Relaxed structures from a DFT study of the aqueous cleavage of the Si-O bond of Si(OH)2F-OSiH3 (a cluster model of SiO2) by H2PO4⁻; 3 further explicit waters

They can include metastable forms and fragments. Learned potentials proposed many of the starting structures.

The reactants' complex (1 F, 13 H, 10 O, 1 P and 2 Si atoms, charge -1, singlet), relaxed in B3LYP-D4 in a continuum of water:
27
pbc="F F F"
O 0.952 0.902 2.153
Si 1.126 2.053 1.033
O -0.222 2.448 0.227
F 1.522 3.381 1.852
O 2.343 1.741 0.011
Si 3.591 0.738 -0.387
O 1.265 -3.14 0.396
P 0.265 -2.065 0.135
O 0.893 -1.072 -0.954
O -0.222 -1.253 1.323
O -1.007 -2.73 -0.58
O -0.906 0.768 -1.74
O -2.671 -0.171 1.59
O -2.919 -0.858 -0.981
H 0.524 0.036 1.859
H -0.519 1.87 -0.525
H 4.857 1.483 -0.182
H 3.589 -0.467 0.473
H 3.473 0.364 -1.812
H 0.266 -0.378 -1.294
H -3.17 -0.682 2.245
H -1.742 0.256 -1.598
H -0.916 1.075 -2.659
H -3.043 -0.584 -0.032
H -1.773 -0.594 1.555
H -3.8 -1.023 -1.351
H -1.756 -2.099 -0.761

The products' complex (1 F, 13 H, 10 O, 1 P and 2 Si atoms, charge -1, singlet), relaxed in B3LYP-D4 in a continuum of water:
27
pbc="F F F"
O -2.018 -0.384 1.582
Si -1.944 -1.312 0.263
O -2.011 -0.495 -1.131
F -3.235 -2.263 0.306
O 0.371 0.565 2.306
Si 0.779 2.169 2.398
O 1.404 -0.946 0.468
P 0.931 -2.361 0.194
O 1.449 -3.453 1.061
O 1.207 -2.736 -1.324
O -0.683 -2.352 0.292
O 1.345 1.039 -1.333
O 0.172 -0.924 -2.935
O -1.193 1.98 -1.212
H -1.178 0.019 1.934
H -1.772 0.487 -1.131
H -0.013 2.975 1.434
H 2.223 2.349 2.109
H 0.469 2.624 3.773
H 0.846 -0.021 1.634
H 0.843 -2.068 -1.989
H 2.185 1.519 -1.355
H 1.443 0.322 -0.651
H -0.701 -0.852 -2.495
H 0.658 -0.142 -2.592
H -0.222 1.781 -1.209
H -1.354 2.48 -0.397

An intermediate (1 F, 13 H, 10 O, 1 P and 2 Si atoms, charge -1, singlet), relaxed in B3LYP-D4 in a continuum of water:
27
pbc="F F F"
O -1.981 0.97 -0.874
Si -0.909 0.201 -1.919
O -1.148 -1.355 -2.43
F -1.745 0.805 -3.274
O 0.48 0.999 -2.355
Si 2.066 0.935 -1.924
O -0.034 -0.362 -0.347
P 0.229 -1.693 0.395
O -0.625 -1.651 1.722
O 1.721 -1.714 0.891
O -0.035 -2.894 -0.452
O -2.659 -0.066 1.52
O 2.326 0.28 2.449
O 0.242 1.762 1.506
H -2.678 1.458 -1.338
H -0.786 -2.059 -1.848
H 2.81 1.737 -2.926
H 2.58 -0.455 -1.953
H 2.305 1.52 -0.585
H -1.458 -1.066 1.671
H 1.981 -0.96 1.523
H -2.473 0.34 0.632
H -3.502 -0.534 1.421
H 1.58 0.895 2.225
H 2.205 0.057 3.385
H 0.05 1.096 0.811
H -0.541 1.752 2.076

An intermediate (1 F, 13 H, 10 O, 1 P and 2 Si atoms, charge -1, singlet), relaxed in B3LYP-D4 in a continuum of water:
27
pbc="F F F"
O -2.674 -0.038 1.631
Si -1.755 -0.548 0.35
O -1.475 0.398 -0.972
F -3.008 -1.378 -0.392
O -0.319 0.397 1.296
Si -0.391 1.665 2.393
O 1.533 -1.144 0.719
P 0.696 -2.394 0.434
O 0.914 -3.574 1.311
O 0.906 -2.841 -1.076
O -0.83 -1.932 0.506
O 2.324 0.533 -1.252
O 0.406 -0.84 -2.728
O 0.344 2.41 -0.954
H -3.613 -0.267 1.568
H -0.837 1.153 -0.892
H -1.331 2.681 1.882
H 0.982 2.212 2.477
H -0.816 1.178 3.723
H 0.575 -0.115 1.126
H 0.72 -2.116 -1.753
H 2.161 -0.111 -0.516
H 3.284 0.636 -1.325
H -0.369 -0.435 -2.281
H 1.157 -0.284 -2.425
H 1.146 1.846 -1.071
H 0.269 2.91 -1.78
